Relaxed structures: Y2TeS

In Y2TeS, every Y atom was replaced by Sc or La. Each began in the structure of Y2TeS, and the atoms and the lattice relaxed within its symmetry.

Y2TeS (P63/mmc), relaxed in WC (GPAW):
{"group": "P6_3/mmc", "cell": {"a": 3.984, "c": 13.901}, "sites": [["S", "2a", 0, 0, 0], ["Te", "2c", "1/3", "2/3", 0.25], ["Y", "4f", "1/3", "2/3", 0.6031]]}

Y2TeS (P63/mmc), relaxed in LAK (VASP):
{"group": "P6_3/mmc", "cell": {"a": 4.117, "c": 14.094}, "sites": [["S", "2a", 0, 0, 0], ["Te", "2c", "1/3", "2/3", 0.25], ["Y", "4f", "1/3", "2/3", 0.6016]]}

Sc2TeS (P63/mmc), relaxed in BEEF-vdW (VASP):
{"group": "P6_3/mmc", "cell": {"a": 3.868, "c": 13.155}, "sites": [["S", "2a", 0, 0, 0], ["Sc", "4f", "1/3", "2/3", 0.6007], ["Te", "2c", "1/3", "2/3", 0.25]]}

Sc2TeS (P63/mmc), relaxed in WC (GPAW):
{"group": "P6_3/mmc", "cell": {"a": 3.79, "c": 13.018}, "sites": [["S", "2a", 0, 0, 0], ["Sc", "4f", "1/3", "2/3", 0.6012], ["Te", "2c", "1/3", "2/3", 0.25]]}

Sc2TeS (P63/mmc), relaxed in LAK (VASP):
{"group": "P6_3/mmc", "cell": {"a": 3.902, "c": 13.228}, "sites": [["S", "2a", 0, 0, 0], ["Sc", "4f", "1/3", "2/3", 0.601], ["Te", "2c", "1/3", "2/3", 0.25]]}

Sc2TeS (P63/mmc), relaxed in HSE06 (our DFT code):
{"group": "P6_3/mmc", "cell": {"a": 3.828, "c": 13.07}, "sites": [["S", "2a", 0, 0, 0], ["Sc", "4f", "1/3", "2/3", 0.6007], ["Te", "2c", "1/3", "2/3", 0.25]]}

La2TeS (P63/mmc), relaxed in PBEsol (our DFT code):
{"group": "P6_3/mmc", "cell": {"a": 4.221, "c": 14.759}, "sites": [["La", "4f", "1/3", "2/3", 0.6049], ["S", "2a", 0, 0, 0], ["Te", "2c", "1/3", "2/3", 0.25]]}

La2TeS (P63/mmc), relaxed in BEEF-vdW (VASP):
{"group": "P6_3/mmc", "cell": {"a": 4.316, "c": 14.936}, "sites": [["La", "4f", "1/3", "2/3", 0.6043], ["S", "2a", 0, 0, 0], ["Te", "2c", "1/3", "2/3", 0.25]]}

La2TeS (P63/mmc), relaxed in LAK (VASP):
{"group": "P6_3/mmc", "cell": {"a": 4.381, "c": 15.025}, "sites": [["La", "4f", "1/3", "2/3", 0.6035], ["S", "2a", 0, 0, 0], ["Te", "2c", "1/3", "2/3", 0.25]]}

La2TeS (P63/mmc), relaxed in HSE06 (our DFT code):
{"group": "P6_3/mmc", "cell": {"a": 4.275, "c": 14.835}, "sites": [["La", "4f", "1/3", "2/3", 0.6045], ["S", "2a", 0, 0, 0], ["Te", "2c", "1/3", "2/3", 0.25]]}

La2TeS (P63/mmc), relaxed in WC (SIESTA):
{"group": "P6_3/mmc", "cell": {"a": 4.24, "c": 14.838}, "sites": [["La", "4f", "1/3", "2/3", 0.605], ["S", "2a", 0, 0, 0], ["Te", "2c", "1/3", "2/3", 0.25]]}

Sc2TeS (P63/mmc), held on the lattice of Y2TeS, relaxed in r2SCAN (our DFT code):
{"group": "P6_3/mmc", "cell": {"a": 4.055, "c": 13.993}, "sites": [["S", "2a", 0, 0, 0], ["Sc", "4f", "1/3", "2/3", 0.5995], ["Te", "2c", "1/3", "2/3", 0.25]]}

Sc2TeS (P63/mmc), held on the lattice of Y2TeS, relaxed in PBEsol (our DFT code):
{"group": "P6_3/mmc", "cell": {"a": 3.984, "c": 13.905}, "sites": [["S", "2a", 0, 0, 0], ["Sc", "4f", "1/3", "2/3", 0.5994], ["Te", "2c", "1/3", "2/3", 0.25]]}

Sc2TeS (P63/mmc), held on the lattice of Y2TeS, relaxed in BEEF-vdW (VASP):
{"group": "P6_3/mmc", "cell": {"a": 4.064, "c": 14.035}, "sites": [["S", "2a", 0, 0, 0], ["Sc", "4f", "1/3", "2/3", 0.5992], ["Te", "2c", "1/3", "2/3", 0.25]]}

Sc2TeS (P63/mmc), held on the lattice of Y2TeS, relaxed in WC (GPAW):
{"group": "P6_3/mmc", "cell": {"a": 3.984, "c": 13.901}, "sites": [["S", "2a", 0, 0, 0], ["Sc", "4f", "1/3", "2/3", 0.5996], ["Te", "2c", "1/3", "2/3", 0.25]]}

Sc2TeS (P63/mmc), held on the lattice of Y2TeS, relaxed in LAK (VASP):
{"group": "P6_3/mmc", "cell": {"a": 4.117, "c": 14.095}, "sites": [["S", "2a", 0, 0, 0], ["Sc", "4f", "1/3", "2/3", 0.5991], ["Te", "2c", "1/3", "2/3", 0.25]]}

Sc2TeS (P63/mmc), held on the lattice of Y2TeS, relaxed in HSE06 (our DFT code):
{"group": "P6_3/mmc", "cell": {"a": 4.033, "c": 13.959}, "sites": [["S", "2a", 0, 0, 0], ["Sc", "4f", "1/3", "2/3", 0.5986], ["Te", "2c", "1/3", "2/3", 0.25]]}
